Relaxed surfaces of CZr3N2 (I4/mmm)

Miller indices refer to the conventional cell with roughly a = 3.3 Å, c = 13.9 Å. A slab's termination, or an adsorbate's site, needn't be the most stable one. Unless it was free, the lattice is the bulk crystal's, which may come from another functional.

A (001) slab (2 C, 4 N and 6 Zr atoms), relaxed in RPBE:
12
Lattice="3.2877 0 0 0 3.2877 0 0 0 26.7415" pbc="T T F"
N 0 0 7.497
Zr 1.644 1.644 7.646
C 1.644 1.644 9.839
Zr 0 0 9.886
N 0 0 12.241
Zr 1.644 1.644 12.16
N 1.644 1.644 14.501
Zr 0 0 14.582
C 0 0 16.902
Zr 1.644 1.644 16.855
Zr 0 0 19.095
N 1.644 1.644 19.244

A (001) slab with H added as an adsorbate (8 C, 1 H, 16 N and 24 Zr atoms), relaxed in RPBE with the first 24 atoms held:
49
Lattice="6.5755 0 0 0 6.5755 0 0 0 26.7415" pbc="T T F"
N 0 0 6.247
N 3.288 0 6.247
N 0 3.288 6.247
N 3.288 3.288 6.247
Zr 1.644 1.644 6.396
Zr 4.932 1.644 6.396
Zr 1.644 4.932 6.396
Zr 4.932 4.932 6.396
Zr 0 0 8.636
Zr 3.288 0 8.636
C 1.644 1.644 8.589
C 4.932 1.644 8.589
Zr 0 3.288 8.636
Zr 3.288 3.288 8.636
C 1.644 4.932 8.589
C 4.932 4.932 8.589
Zr 1.644 1.644 10.91
Zr 4.932 1.644 10.91
Zr 1.644 4.932 10.91
Zr 4.932 4.932 10.91
N 0 0 10.991
N 3.288 0 10.991
N 0 3.288 10.991
N 3.288 3.288 10.991
Zr 0 0 13.306
Zr 3.288 0 13.321
N 1.646 1.646 13.254
N 4.929 1.646 13.254
Zr 0 3.288 13.321
Zr 3.288 3.288 13.321
N 1.646 4.929 13.254
N 4.929 4.929 13.254
C 0 0 15.632
Zr 1.63 1.63 15.616
Zr 4.945 1.63 15.616
C 3.288 3.288 15.644
Zr 1.63 4.945 15.616
Zr 4.945 4.945 15.616
C 3.288 0 15.661
C 0 3.288 15.661
Zr 3.288 3.288 17.838
Zr 3.288 0 17.871
Zr 0 3.288 17.871
Zr 0 0 18.043
N 1.662 1.662 17.963
N 4.914 1.662 17.963
N 1.662 4.914 17.963
N 4.914 4.914 17.963
H 0 0 19.996

A (001) slab with H added as an adsorbate (8 C, 1 H, 16 N and 24 Zr atoms), relaxed in RPBE with the first 24 atoms held:
49
Lattice="6.5755 0 0 0 6.5755 0 0 0 26.7415" pbc="T T F"
N 0 0 6.247
N 3.288 0 6.247
N 0 3.288 6.247
N 3.288 3.288 6.247
Zr 1.644 1.644 6.396
Zr 4.932 1.644 6.396
Zr 1.644 4.932 6.396
Zr 4.932 4.932 6.396
Zr 0 0 8.636
Zr 3.288 0 8.636
C 1.644 1.644 8.589
C 4.932 1.644 8.589
Zr 0 3.288 8.636
Zr 3.288 3.288 8.636
C 1.644 4.932 8.589
C 4.932 4.932 8.589
Zr 1.644 1.644 10.91
Zr 4.932 1.644 10.91
Zr 1.644 4.932 10.91
Zr 4.932 4.932 10.91
N 0 0 10.991
N 3.288 0 10.991
N 0 3.288 10.991
N 3.288 3.288 10.991
N 1.645 4.932 13.247
N 4.93 4.932 13.247
Zr 0 0.006 13.318
Zr 3.288 0.01 13.313
N 1.643 1.644 13.256
N 4.932 1.644 13.256
Zr 0 3.282 13.318
Zr 3.288 3.278 13.313
C 3.288 0.003 15.632
Zr 1.627 1.644 15.611
Zr 4.949 1.644 15.611
C 3.288 3.285 15.632
Zr 1.636 4.932 15.612
Zr 4.939 4.932 15.612
C 0 3.291 15.686
C 0 6.572 15.686
Zr 3.288 3.295 17.818
N 1.756 4.932 17.85
N 4.819 4.932 17.85
Zr 3.288 6.568 17.818
N 1.628 1.644 18.008
N 4.948 1.644 18.008
Zr 0 3.333 17.961
Zr 0 6.53 17.961
H 0 4.932 19.497
